Relaxed point defects in InGa7Sb8 (F-43m)

Each is one defect in a periodic cell, named by the atoms that it adds and removes. Nearby atoms may have rearranged, and its site needn't be the most stable one. Unless it was free, the lattice is the bulk crystal's, which may come from another functional.

Sn in place of one Sb atom (Ga56In8Sb63Sn, charge -1), relaxed in r2SCAN+rVV10:
128
Lattice="-12.3171 0 12.3171 0 12.3171 12.3171 -12.3171 12.3171 0" pbc="T T T"
In -12.314 12.312 -0.001
Sb -1.587 1.591 1.591
Sb -4.566 4.566 1.596
Sb -7.745 7.746 1.588
Sb -10.72 10.725 1.599
Sb -4.57 1.591 4.568
Sb -7.7 4.619 4.623
Sb -1.587 4.569 4.564
Sb -10.727 7.748 4.567
Sb -4.616 7.704 4.613
Sb -7.749 10.731 4.563
Sb -13.859 10.774 4.622
Sb -10.774 13.859 4.635
Ga -12.316 12.319 6.143
Ga -3.079 3.086 6.159
Ga -6.154 6.164 6.151
Ga -9.236 9.243 6.158
Sb -7.748 1.588 7.745
Sb -4.624 4.622 7.696
Sb -13.908 7.747 7.75
Sb -7.696 7.695 7.69
Sb -1.588 7.746 7.744
Sb -10.776 10.785 7.694
Sb -13.851 13.856 7.689
Sb -7.767 13.91 7.742
Sb -10.724 4.564 7.753
Sb -16.881 10.719 7.756
Sb -4.569 10.727 7.75
Sb -10.721 16.863 7.756
Ga -6.159 3.082 9.238
Ga -9.236 6.166 9.239
Ga -3.078 6.159 9.238
Ga -12.311 9.241 9.231
Ga -6.163 9.239 9.237
Ga -15.393 12.326 9.231
Ga -9.224 12.316 9.238
Ga -12.322 15.402 9.238
Sb -10.726 1.595 10.726
Sb -7.751 4.567 10.729
Sb -4.572 7.747 10.727
Sb -16.884 7.752 10.721
Sb -13.909 10.725 10.722
Sb -1.595 10.726 10.723
Sb -10.725 13.906 10.722
Sb -7.754 16.883 10.715
Sb -13.86 4.618 10.784
Sb -10.784 7.698 10.778
Sb -20.021 10.78 10.782
Sb -7.702 10.772 10.78
Sb -16.933 13.854 10.774
Sb -4.627 13.861 10.773
Sb -13.853 16.935 10.776
Sb -10.776 20.014 10.774
Ga -12.314 6.147 12.318
Ga -15.399 9.239 12.321
Ga -9.233 9.235 12.315
Ga -3.082 9.24 12.321
Ga -18.485 12.322 12.312
In -12.308 12.312 12.317
Ga -6.155 12.315 12.312
Ga -21.557 15.398 12.334
Ga -15.39 15.401 12.308
Ga -9.237 15.399 12.317
Ga -3.081 15.393 12.316
In -18.47 18.47 12.337
Ga -12.318 18.482 12.314
Ga -9.241 21.555 12.316
Sb -13.849 7.699 13.849
Sb -10.77 4.639 13.864
Sb -7.766 7.746 13.906
Sb -10.724 10.719 13.913
Sb -16.936 10.785 13.85
Sb -4.624 10.775 13.861
Sb -19.993 13.861 13.857
Sb -13.905 13.904 13.903
Sb -7.697 13.852 13.85
Sb -16.873 16.861 13.91
Sb -10.78 16.938 13.851
Sb -13.859 20.011 13.857
Ga -15.391 6.167 15.394
Ga -18.474 9.245 15.392
Ga -12.326 9.244 15.408
Ga -21.553 12.34 15.393
Ga -15.396 12.319 15.402
Ga -9.236 12.322 15.396
Ga -3.078 12.315 15.394
Ga -24.618 15.397 15.393
Ga -18.508 15.439 15.426
Ga -12.317 15.401 15.392
Ga -6.166 15.397 15.396
Ga -21.517 18.448 15.433
Ga -15.411 18.482 15.396
Ga -9.237 18.473 15.394
Ga -18.475 21.538 15.395
Ga -12.323 21.556 15.395
Sb -10.726 7.75 16.864
Sb -7.753 10.718 16.881
Sb -13.862 10.784 16.937
Sb -16.888 13.914 16.859
Sb -10.781 13.857 16.93
Sn -20.016 16.931 16.938
Sb -13.915 16.882 16.879
Sb -16.938 20.012 16.953
Ga -21.523 15.433 18.444
Ga -18.511 18.448 18.44
Ga -15.395 9.242 18.476
In -18.47 12.333 18.472
Ga -12.318 12.321 18.477
Ga -15.415 15.4 18.475
Ga -9.24 15.394 18.472
In -24.612 18.473 18.476
In -12.319 18.468 18.474
Ga -21.558 21.543 18.478
Ga -15.396 21.554 18.467
In -18.474 24.622 18.473
Sb -10.778 10.776 20.01
Sb -13.862 13.863 20.007
Sb -16.941 16.957 20.01
Sb -19.998 20.014 20.012
Ga -18.475 15.399 21.535
Ga -21.555 18.485 21.54
Ga -12.316 9.24 21.553
Ga -15.397 12.327 21.554
Ga -9.243 12.316 21.553
Ga -12.326 15.397 21.557
Ga -15.394 18.464 21.556
Ga -18.492 21.56 21.559
In -18.473 18.468 24.627

One Ga vacancy (Ga27In4Sb32), relaxed in r2SCAN+rVV10:
63
Lattice="0 12.3171 0 -12.3171 0 0 0 0 12.3171" pbc="T T T"
Ga -6.159 0.018 0.015
Ga -3.061 9.239 0.014
Ga -9.256 9.255 0
In -0.067 0.115 0.114
Ga -3.021 3.041 0.069
Ga -9.292 3.144 0.058
Ga -12.25 6.1 0.057
Sb -7.725 1.544 1.542
Sb -1.53 7.668 1.538
Sb -4.595 10.801 1.539
Sb -4.573 4.573 1.584
Sb -7.766 7.758 1.596
Sb -10.739 10.759 1.604
Sb -10.931 4.464 1.69
Sb -1.444 1.849 1.848
Ga -3.021 0.071 3.038
Ga -9.295 6.097 3.012
Ga -9.292 0.06 3.14
Ga -6.172 3.079 3.077
Ga -3.022 6.089 3.117
Ga -6.136 9.238 3.077
Ga -0.011 9.237 3.076
Sb -1.445 4.311 4.307
Sb -10.929 1.69 4.464
Sb -10.74 7.715 4.55
Sb -4.573 1.585 4.57
Sb -7.726 4.614 4.611
Sb -4.596 7.675 4.615
Sb -7.765 10.717 4.559
Sb -1.53 10.807 4.615
In -0.068 6.045 6.042
Ga -12.252 0.058 6.097
Ga -9.292 3.015 6.095
Ga -3.022 3.118 6.084
Ga -6.16 6.141 6.139
Ga -3.062 9.237 6.139
Ga -9.256 9.219 6.153
In -6.176 12.306 6.168
Sb -1.529 1.541 7.664
Sb -10.74 4.551 7.712
Sb -4.595 4.617 7.672
Sb -7.694 7.688 7.687
Sb -1.575 7.721 7.718
Sb -10.777 10.789 7.684
Sb -7.766 1.597 7.756
Sb -4.55 10.721 7.753
Ga -3.06 0.018 9.236
Ga -6.136 3.079 9.235
Ga -0.011 3.079 9.235
Ga -3.061 6.141 9.235
Ga -9.257 6.154 9.217
Ga -12.299 9.238 9.236
Ga -6.166 9.238 9.236
Ga -9.258 0.003 9.253
Sb -7.765 4.561 10.715
Sb -4.551 7.755 10.718
Sb -4.594 1.542 10.799
Sb -10.74 1.607 10.758
Sb -1.529 4.618 10.806
Sb -10.777 7.686 10.786
Sb -7.694 10.787 10.784
Sb -1.574 10.757 10.754
In -6.176 6.17 12.305

Zn in place of one Ga atom (Ga55In8Sb64Zn, charge -1), relaxed in r2SCAN+rVV10:
128
Lattice="-12.3171 0 12.3171 0 12.3171 12.3171 -12.3171 12.3171 0" pbc="T T T"
Sb -1.591 1.59 1.592
Sb -4.564 4.565 1.588
Sb -7.747 7.749 1.583
Sb -10.723 10.72 1.597
Sb -4.567 1.587 4.566
Sb -7.703 4.616 4.624
Sb -1.588 4.566 4.563
Sb -4.613 7.705 4.611
Sb -10.731 7.752 4.566
Sb -7.752 10.73 4.565
Sb -13.863 10.773 4.631
Sb -10.78 13.851 4.622
Ga -6.154 6.164 6.153
Ga -9.241 9.244 6.164
Ga -12.317 12.315 6.151
Ga -15.392 15.394 6.163
Sb -7.748 1.584 7.748
Sb -4.624 4.616 7.7
Sb -7.7 7.692 7.699
Sb -1.584 7.749 7.747
Sb -10.778 10.786 7.704
Sb -13.848 13.851 7.699
Sb -7.745 13.925 7.744
Sb -10.73 4.565 7.754
Sb -13.917 7.75 7.751
Sb -16.881 10.709 7.757
Sb -4.565 10.729 7.753
Sb -10.706 16.883 7.75
Ga -9.245 6.164 9.245
Ga -12.318 9.237 9.231
Ga -6.165 9.243 9.241
Ga -15.399 12.318 9.231
Ga -9.226 12.329 9.229
Ga -18.476 15.392 9.244
Ga -12.31 15.404 9.227
Ga -15.393 18.474 9.239
Sb -10.725 1.595 10.723
Sb -7.753 4.566 10.731
Sb -16.883 7.753 10.704
Sb -4.568 7.752 10.73
Sb -13.908 10.727 10.722
Sb -1.597 10.722 10.722
Sb -10.724 13.911 10.722
Sb -7.749 16.886 10.703
Sb -13.859 4.626 10.779
Sb -10.781 7.706 10.783
Sb -20.013 10.779 10.783
Sb -7.702 10.785 10.781
Sb -16.928 13.854 10.78
Sb -4.623 13.855 10.779
Sb -13.848 16.933 10.777
Sb -10.78 20.011 10.775
Ga -12.315 6.155 12.314
Ga -15.402 9.235 12.309
Ga -9.23 9.236 12.32
Ga -18.478 12.321 12.313
In -12.31 12.315 12.312
Ga -6.15 12.318 12.317
Ga -21.559 15.396 12.329
Ga -15.395 15.403 12.317
Ga -9.229 15.408 12.305
In -18.473 18.473 12.331
Ga -12.317 18.484 12.315
Ga -15.396 21.559 12.331
In -12.315 24.63 12.316
Sb -13.851 7.703 13.845
Sb -16.931 10.782 13.847
Sb -7.7 13.856 13.844
Sb -10.778 16.935 13.845
Sb -10.78 4.627 13.857
Sb -7.751 7.75 13.92
Sb -10.722 10.725 13.911
Sb -4.632 10.773 13.862
Sb -20.009 13.852 13.854
Sb -13.902 13.907 13.902
Sb -16.879 16.877 13.922
Sb -13.859 20.004 13.858
Ga -15.389 6.166 15.389
Ga -18.473 9.246 15.389
Ga -12.316 9.235 15.399
Ga -21.557 12.328 15.393
Ga -15.401 12.325 15.395
Ga -9.231 12.322 15.396
Ga -24.625 15.394 15.393
Ga -18.509 15.414 15.408
Ga -12.317 15.405 15.393
Ga -6.165 15.395 15.393
Ga -21.539 18.446 15.41
Ga -15.413 18.503 15.412
Ga -9.24 18.475 15.391
Ga -18.451 21.537 15.416
Ga -12.332 21.559 15.395
Ga -15.394 24.623 15.393
Sb -10.708 7.755 16.881
Sb -7.757 10.712 16.88
Sb -13.855 10.785 16.927
Sb -16.881 13.928 16.878
Sb -10.783 13.856 16.927
Sb -13.921 16.879 16.877
Sb -19.991 16.958 16.965
Sb -16.957 19.987 16.959
Ga -21.542 15.408 18.442
Ga -15.389 9.245 18.472
In -18.47 12.331 18.472
Ga -12.317 12.321 18.475
Ga -15.409 15.414 18.505
Ga -9.245 15.391 18.476
In -24.615 18.474 18.472
Zn -18.479 18.479 18.477
In -12.328 18.472 18.474
Ga -21.542 21.546 18.509
Ga -15.415 21.537 18.451
In -18.472 24.616 18.474
Sb -10.785 10.782 20.008
Sb -13.857 13.852 20.006
Sb -16.965 16.959 19.987
Sb -19.995 19.989 19.992
Ga -18.442 15.41 21.54
Ga -15.41 18.446 21.536
Ga -21.543 18.51 21.54
Ga -18.512 21.545 21.541
Ga -15.394 12.329 21.558
Ga -12.331 15.395 21.558
Ga -24.628 21.56 21.556
Ga -21.558 24.626 21.556
Ga -15.392 15.394 24.626
In -18.47 18.474 24.616
Ga -21.559 21.557 24.626

One In vacancy (Ga28In3Sb32), relaxed in r2SCAN+rVV10:
63
Lattice="0 12.3171 0 -12.3171 0 0 0 0 12.3171" pbc="T T T"
Ga -6.157 0 0
Ga -2.979 2.981 0.044
Ga -12.315 6.159 0
In -6.156 6.159 0
Ga -9.333 9.335 0.045
Sb -1.318 1.32 1.32
Sb -10.995 10.996 1.321
Sb -7.72 1.532 1.532
Sb -10.783 4.595 1.531
Sb -1.529 7.722 1.532
Sb -4.593 10.786 1.532
Sb -4.531 4.533 1.58
Sb -7.781 7.783 1.581
Ga -2.979 0.044 2.981
Ga -0.042 2.981 2.981
Ga -12.27 9.335 2.982
Ga -9.333 12.272 2.982
Ga -6.159 3.068 3.068
Ga -9.247 6.155 3.068
Ga -3.066 6.161 3.067
Ga -6.153 9.249 3.068
Sb -4.531 1.58 4.533
Sb -1.578 4.533 4.533
Sb -10.735 7.783 4.534
Sb -7.781 10.737 4.534
Sb -10.783 1.531 4.595
Sb -7.698 4.617 4.617
Sb -4.614 7.7 4.617
Sb -1.529 10.785 4.595
Ga -12.315 0 6.159
In -6.156 0 6.159
Ga -9.247 3.068 6.155
Ga -3.066 3.067 6.161
In -12.316 6.159 6.159
Ga -6.156 6.159 6.159
Ga -9.247 9.249 6.162
Ga -3.066 9.25 6.156
Sb -1.529 1.532 7.722
Sb -4.614 4.617 7.7
Sb -7.698 7.7 7.7
Sb -10.783 10.786 7.722
Sb -7.781 1.581 7.783
Sb -10.735 4.534 7.783
Sb -1.578 7.784 7.784
Sb -4.531 10.737 7.784
Ga -6.153 3.068 9.249
Ga -9.247 6.162 9.249
Ga -3.066 6.156 9.25
Ga -6.159 9.25 9.25
Ga -9.333 0.045 9.335
Ga -12.27 2.982 9.335
Ga -0.042 9.336 9.336
Ga -2.979 12.273 9.336
Sb -7.781 4.534 10.737
Sb -4.531 7.784 10.737
Sb -4.593 1.532 10.786
Sb -1.529 4.595 10.785
Sb -10.783 7.722 10.786
Sb -7.72 10.785 10.785
Sb -10.995 1.321 10.996
Sb -1.318 10.997 10.997
Ga -9.333 2.982 12.272
Ga -2.979 9.336 12.273

Ga in place of one In atom (Ga57In7Sb64), relaxed in r2SCAN+rVV10:
128
Lattice="-12.3171 0 12.3171 0 12.3171 12.3171 -12.3171 12.3171 0" pbc="T T T"
In -6.155 6.155 0.003
Sb -1.521 1.517 1.518
Sb -10.801 10.8 1.517
Sb -4.551 4.55 1.596
Sb -7.762 7.763 1.588
Ga -0.003 3.056 3.056
Ga -9.236 6.158 3.079
Ga -12.318 9.266 3.056
Sb -7.767 10.725 4.55
Sb -4.553 1.594 4.551
Sb -7.701 4.619 4.626
Sb -1.598 4.551 4.551
Sb -4.622 7.702 4.619
Sb -10.724 7.766 4.553
Sb -13.854 10.783 4.614
Sb -10.783 13.852 4.613
In -6.156 0.004 6.157
Ga -9.238 3.078 6.161
Ga -3.082 3.082 6.165
In -12.307 6.154 6.156
Ga -6.157 6.162 6.158
In -0.002 6.154 6.156
Ga -15.391 9.242 6.152
Ga -9.237 9.241 6.163
Ga -12.316 12.319 6.158
In -6.155 12.31 6.155
Ga -9.242 15.392 6.154
Sb -4.627 4.619 7.702
Sb -13.905 7.749 7.746
Sb -7.699 7.693 7.698
Sb -10.783 10.773 7.698
Sb -13.86 13.852 7.696
Sb -7.749 13.906 7.747
Sb -7.765 1.587 7.765
Sb -10.723 4.55 7.769
Sb -1.588 7.762 7.762
Sb -16.88 10.724 7.751
Sb -4.551 10.722 7.766
Sb -10.724 16.88 7.754
Ga -6.162 3.078 9.239
Ga -9.239 6.163 9.24
Ga -3.078 6.157 9.237
Ga -12.314 9.236 9.241
Ga -6.164 9.239 9.238
Ga -15.399 12.325 9.24
Ga -9.238 12.313 9.236
Ga -12.327 15.399 9.239
Ga -6.155 15.393 9.24
Ga -12.321 3.059 9.264
Ga -12.311 21.574 9.264
Sb -7.769 4.551 10.725
Sb -16.883 7.752 10.724
Sb -4.551 7.767 10.724
Sb -13.91 10.726 10.723
Sb -10.724 13.912 10.723
Sb -7.753 16.881 10.724
Sb -10.794 1.521 10.794
Sb -13.86 4.617 10.781
Sb -10.779 7.691 10.78
Sb -20.014 10.776 10.782
Sb -7.7 10.773 10.781
Sb -1.515 10.797 10.796
Sb -4.614 13.849 10.776
Sb -16.939 13.861 10.778
Sb -13.859 16.94 10.783
Sb -10.775 20.013 10.785
Ga -12.315 0.005 12.313
Ga -12.318 6.156 12.318
In -6.154 6.155 12.308
Ga -15.396 9.241 12.322
Ga -9.241 9.236 12.314
Ga -21.578 9.265 12.316
Ga -3.052 9.264 12.318
Ga -18.473 12.32 12.316
In -12.312 12.316 12.314
Ga -6.158 12.318 12.313
Ga -21.58 15.376 12.324
Ga -15.396 15.397 12.315
Ga -9.238 15.398 12.325
Ga -3.059 15.373 12.315
Ga -12.315 18.477 12.32
Sb -4.619 10.777 13.849
Sb -10.78 4.618 13.861
Sb -13.857 7.694 13.855
Sb -7.747 7.748 13.904
Sb -10.723 10.725 13.911
Sb -16.939 10.779 13.857
Sb -20.015 13.853 13.854
Sb -13.904 13.907 13.905
Sb -7.695 13.85 13.856
Sb -16.88 16.883 13.912
Sb -10.78 16.936 13.863
Sb -13.85 20.02 13.853
Ga -15.398 6.166 15.397
Ga -18.475 9.241 15.394
Ga -12.324 9.241 15.395
Ga -6.154 9.24 15.392
Ga -21.578 12.323 15.37
Ga -15.394 12.316 15.394
Ga -9.239 12.324 15.398
Ga -3.06 12.315 15.369
Ga -18.482 15.4 15.396
Ga -12.314 15.394 15.398
Ga -6.166 15.398 15.397
Ga -21.552 18.474 15.397
Ga -15.392 18.486 15.392
Sb -10.726 7.752 16.883
Sb -7.751 10.725 16.88
Sb -13.857 10.779 16.94
Sb -16.883 13.91 16.881
Sb -10.776 13.857 16.941
Sb -20.017 16.934 16.943
Sb -13.91 16.884 16.879
Sb -16.931 20.019 16.932
Ga -15.394 9.239 18.474
Ga -12.315 12.32 18.476
Ga -15.394 15.398 18.48
Ga -18.468 18.478 18.47
Ga -21.552 21.555 18.48
Sb -10.782 10.773 20.015
Sb -13.853 13.855 20.017
Sb -16.94 16.931 20.016
Sb -20.012 20.006 20.012
Ga -15.37 12.319 21.575
Ga -21.555 18.482 21.556
Ga -15.396 18.472 21.551
Ga -18.482 21.556 21.552
Ga -21.579 24.626 21.578

In in place of one Ga atom (Ga55In9Sb64), relaxed in r2SCAN+rVV10:
128
Lattice="-12.3171 0 12.3171 0 12.3171 12.3171 -12.3171 12.3171 0" pbc="T T T"
Sb -1.59 1.591 1.59
Sb -4.562 4.562 1.593
Sb -7.75 7.751 1.587
Sb -10.721 10.721 1.596
Ga -9.237 6.157 3.078
Ga -3.082 6.164 3.082
Ga -6.158 9.236 3.082
Sb -4.565 1.591 4.564
Sb -7.701 4.616 4.624
Sb -1.592 4.563 4.562
Sb -4.625 7.692 4.625
Sb -10.727 7.753 4.564
Sb -7.755 10.726 4.562
Sb -13.842 10.792 4.623
Sb -10.792 13.842 4.62
Ga -9.239 3.078 6.159
In -12.312 6.155 6.156
Ga -6.161 6.156 6.161
Ga -9.238 9.239 6.163
Ga -3.081 9.236 6.158
Ga -15.373 9.261 6.154
In -18.472 12.315 6.157
Ga -12.315 12.318 6.166
In -6.155 12.313 6.157
Ga -15.397 15.398 6.163
Ga -9.26 15.375 6.153
In -12.315 18.471 6.158
Sb -7.75 1.588 7.75
Sb -4.624 4.616 7.701
Sb -13.905 7.747 7.743
Sb -7.7 7.692 7.698
Sb -1.587 7.75 7.75
Sb -16.883 10.722 7.749
Sb -10.781 10.772 7.703
Sb -13.86 13.851 7.7
Sb -7.747 13.908 7.746
Sb -10.725 4.562 7.756
Sb -4.562 10.725 7.756
Sb -10.721 16.883 7.753
Ga -6.16 3.079 9.239
Ga -9.239 6.162 9.239
Ga -3.079 6.157 9.236
Ga -12.316 9.233 9.239
Ga -6.165 9.239 9.237
Ga -15.401 12.321 9.238
Ga -9.235 12.314 9.236
Ga -12.324 15.399 9.236
Ga -15.374 6.161 9.259
Ga -18.48 9.261 9.259
Ga -6.154 15.374 9.259
Ga -9.26 18.486 9.259
Sb -10.724 1.594 10.723
Sb -7.755 4.563 10.726
Sb -16.887 7.75 10.727
Sb -4.565 7.754 10.726
Sb -13.912 10.722 10.722
Sb -1.596 10.722 10.72
Sb -10.724 13.911 10.723
Sb -7.751 16.885 10.719
Sb -13.846 4.623 10.79
Sb -10.775 7.699 10.779
Sb -20.012 10.79 10.791
Sb -7.702 10.774 10.782
Sb -4.621 13.843 10.792
Sb -16.935 13.859 10.776
Sb -13.863 16.931 10.78
Sb -10.793 20.013 10.792
Ga -12.315 6.164 12.316
Ga -15.398 9.238 12.323
Ga -9.236 9.236 12.318
Ga -18.468 12.32 12.315
In -12.314 12.313 12.315
Ga -6.165 12.319 12.316
Ga -21.557 15.397 12.324
Ga -15.401 15.398 12.318
Ga -9.236 15.4 12.322
In -18.471 18.472 12.314
Ga -12.316 18.467 12.315
In -6.156 18.471 12.316
Ga -15.395 21.559 12.323
In -12.314 24.63 12.315
Sb -10.789 4.623 13.846
Sb -4.623 10.792 13.843
Sb -20.011 13.843 13.842
Sb -13.84 20.011 13.839
Sb -13.859 7.693 13.856
Sb -7.742 7.747 13.905
Sb -10.723 10.722 13.914
Sb -16.941 10.774 13.86
Sb -13.908 13.907 13.906
Sb -7.702 13.852 13.859
Sb -16.883 16.886 13.914
Sb -10.78 16.931 13.861
Ga -9.258 6.162 15.373
Ga -12.327 9.238 15.398
Ga -6.156 9.261 15.374
Ga -21.556 12.327 15.394
Ga -15.398 12.315 15.395
Ga -9.238 12.322 15.401
Ga -24.628 15.396 15.394
Ga -18.481 15.376 15.374
Ga -12.319 15.398 15.399
Ga -6.165 15.398 15.397
Ga -15.374 18.487 15.374
Ga -12.325 21.558 15.395
Ga -15.394 24.631 15.394
Sb -10.729 7.75 16.884
Sb -7.749 10.724 16.883
Sb -13.862 10.776 16.939
Sb -16.886 13.909 16.884
Sb -10.778 13.86 16.934
Sb -20.09 16.865 16.861
Sb -13.914 16.887 16.883
Sb -16.87 20.085 16.869
Ga -9.259 9.261 18.477
Ga -12.315 12.319 18.468
Ga -15.375 15.376 18.479
In -18.473 18.471 18.474
Sb -10.79 10.79 20.011
Sb -13.843 13.843 20.01
Sb -16.861 16.864 20.09
Sb -20.082 20.085 20.08
Ga -15.394 12.327 21.556
Ga -12.326 15.397 21.557
Ga -24.628 21.558 21.555
Ga -21.555 24.63 21.555
Ga -15.394 15.396 24.629
Ga -21.556 21.557 24.628

One In vacancy (Ga28In3Sb32, charge -1), loosely relaxed in r2SCAN+rVV10:
63
Lattice="0 12.3171 0 -12.3171 0 0 0 0 12.3171" pbc="T T T"
Ga -9.256 3.061 0.007
Ga -0.012 6.196 0.014
Ga -6.121 12.305 0.014
Sb -7.683 1.545 1.536
Sb -1.529 1.495 1.51
Sb -10.771 4.634 1.536
Sb -1.585 7.77 1.465
Sb -4.545 10.732 1.465
Sb -10.822 10.786 1.511
Sb -4.548 4.552 1.569
Sb -7.764 7.769 1.569
Ga -3.039 6.168 3.033
Ga -0.031 9.231 3.043
Ga -6.148 9.278 3.032
Ga -3.084 12.286 3.043
Ga -9.267 0.033 3.05
Ga -12.284 3.05 3.05
Ga -6.152 3.091 3.068
Ga -9.226 6.165 3.068
Sb -4.541 1.6 4.554
Sb -7.699 4.618 4.626
Sb -1.585 4.557 4.572
Sb -4.636 7.681 4.573
Sb -10.717 7.775 4.555
Sb -7.759 10.732 4.572
Sb -1.542 10.775 4.625
Sb -10.782 1.534 4.65
Ga -6.153 6.163 6.148
Ga -3.111 9.206 6.127
In -6.125 0.014 6.184
Ga -3.048 3.05 6.19
Ga -9.234 3.082 6.173
In -12.303 6.191 6.185
Ga -9.266 9.269 6.19
Ga -0.003 12.313 6.196
Sb -4.615 4.611 7.699
Sb -7.705 7.701 7.699
Sb -1.577 1.453 7.78
Sb -7.779 1.565 7.802
Sb -10.751 4.537 7.803
Sb -1.596 7.831 7.809
Sb -10.863 10.739 7.78
Sb -4.487 10.72 7.808
Ga -6.124 3.038 9.234
Ga -9.278 6.192 9.234
Ga -3.094 6.181 9.23
Ga -6.135 9.222 9.23
Ga -0.015 2.994 9.295
Ga -9.322 12.301 9.294
Ga -0.369 9.602 9.495
Ga -2.716 11.947 9.495
Sb -7.743 4.573 10.748
Sb -4.439 7.876 10.745
Sb -4.513 1.42 10.753
Sb -1.534 4.631 10.773
Sb -10.897 7.804 10.753
Sb -7.686 10.782 10.773
Sb -10.855 1.461 10.907
Sb -0.576 11.74 11.853
Ga -2.666 9.65 11.97
Ga -3.053 3.037 12.28
In -6.08 6.237 12.271
Ga -9.28 9.263 12.28

One interstitial Ga atom (Ga57In8Sb64, charge +1), relaxed in r2SCAN+rVV10:
129
Lattice="-12.3171 0 12.3171 0 12.3171 12.3171 -12.3171 12.3171 0" pbc="T T T"
Sb -1.59 1.59 1.589
Sb -4.561 4.561 1.595
Sb -7.75 7.741 1.585
Sb -10.727 10.72 1.594
Ga -3.08 0.001 3.077
Ga -9.236 6.16 3.086
Ga -12.321 9.242 3.089
Ga -6.176 9.216 3.097
Ga -9.263 12.309 3.102
Sb -4.568 1.591 4.566
Sb -7.697 4.615 4.616
Sb -1.596 4.563 4.56
Sb -4.62 7.689 4.622
Sb -10.726 7.75 4.569
Sb -7.762 10.716 4.567
Sb -13.862 10.781 4.617
Sb -10.789 13.858 4.624
Ga -9.236 3.086 6.156
Ga -3.081 3.08 6.157
In -12.308 6.158 6.163
Ga -6.164 6.156 6.155
Ga -15.389 9.239 6.155
Ga -9.245 9.234 6.169
Ga -3.092 9.217 6.173
Ga -12.318 12.311 6.156
In -6.177 12.289 6.172
Ga -9.254 15.386 6.173
In -12.318 18.465 6.153
Sb -7.75 1.586 7.741
Sb -4.614 4.625 7.688
Sb -13.905 7.748 7.747
Sb -7.695 7.693 7.692
Sb -1.584 7.747 7.746
Sb -16.883 10.719 7.747
Sb -10.782 10.776 7.697
Sb -13.85 13.859 7.684
Sb -10.722 4.564 7.754
Sb -4.561 10.722 7.758
Sb -7.746 13.906 7.751
Sb -10.72 16.887 7.751
Ga -12.321 3.088 9.242
Ga -6.173 3.104 9.211
Ga -15.388 6.161 9.24
Ga -9.243 6.174 9.23
Ga -3.088 6.175 9.219
Ga -12.311 9.235 9.23
Ga -6.171 9.239 9.238
Ga -0.001 9.243 9.24
Ga -15.372 12.309 9.208
Ga -9.24 12.312 9.235
Ga -12.301 15.39 9.216
Sb -10.731 1.587 10.724
Sb -7.761 4.571 10.712
Sb -16.888 7.744 10.723
Sb -4.565 7.754 10.723
Sb -20.064 10.723 10.73
Sb -13.908 10.719 10.714
Sb -1.596 10.726 10.722
Sb -16.932 13.861 10.726
Sb -10.723 13.91 10.724
Sb -7.749 16.878 10.723
Sb -13.8 16.986 10.716
Sb -13.856 4.621 10.781
Sb -10.776 7.703 10.772
Sb -7.697 10.783 10.778
Sb -4.614 13.858 10.779
Sb -10.778 20.012 10.768
Ga -18.538 12.255 12.243
Ga -15.322 15.467 12.24
Ga -15.393 3.081 12.314
Ga -9.26 3.104 12.303
Ga -12.312 6.164 12.307
In -6.174 6.166 12.294
Ga -15.375 9.217 12.3
Ga -9.234 9.24 12.307
Ga -3.082 9.244 12.321
In -12.298 12.29 12.295
Ga -6.155 12.321 12.312
Ga -9.235 15.396 12.321
Ga -12.301 18.491 12.318
In -6.154 18.463 12.318
Ga -9.256 21.537 12.322
In -12.319 24.628 12.318
Sb -13.847 20.025 13.848
Sb -10.786 4.624 13.857
Sb -13.851 7.689 13.854
Sb -7.747 7.75 13.905
Sb -16.932 10.734 13.858
Sb -10.717 10.721 13.914
Sb -4.62 10.782 13.853
Sb -20.06 13.859 13.855
Ga -16.939 13.859 13.864
Sb -13.862 13.913 13.907
Sb -7.692 13.855 13.851
Sb -16.871 16.925 13.914
Sb -10.767 16.944 13.852
Ga -12.317 3.079 15.393
Ga -15.397 6.164 15.394
Ga -9.254 6.173 15.382
Ga -12.302 9.217 15.383
Ga -6.155 9.244 15.389
Ga -9.231 12.327 15.392
Ga -12.288 15.422 15.416
Ga -6.162 15.396 15.396
Ga -15.372 18.514 15.418
Ga -15.316 12.246 15.471
Ga -18.545 15.47 15.466
Sb -10.725 7.746 16.887
Sb -7.752 10.724 16.877
Sb -16.879 13.913 16.93
Sb -10.77 13.85 16.94
Sb -13.904 16.891 16.885
Sb -16.942 20.026 16.939
Sb -13.806 10.712 16.985
Sb -20.075 16.984 16.988
Ga -9.233 9.24 18.473
Ga -12.301 12.323 18.486
Ga -15.372 15.425 18.505
Ga -18.468 18.487 18.483
In -18.472 24.628 18.47
Sb -10.775 10.77 20.014
Sb -13.846 13.851 20.018
Sb -16.938 16.944 20.024
Sb -20.016 20.01 20.007
Ga -9.252 12.328 21.539
Ga -18.472 21.537 21.537
Ga -15.395 12.328 21.556
Ga -18.469 15.395 21.556
Ga -21.546 18.479 21.556
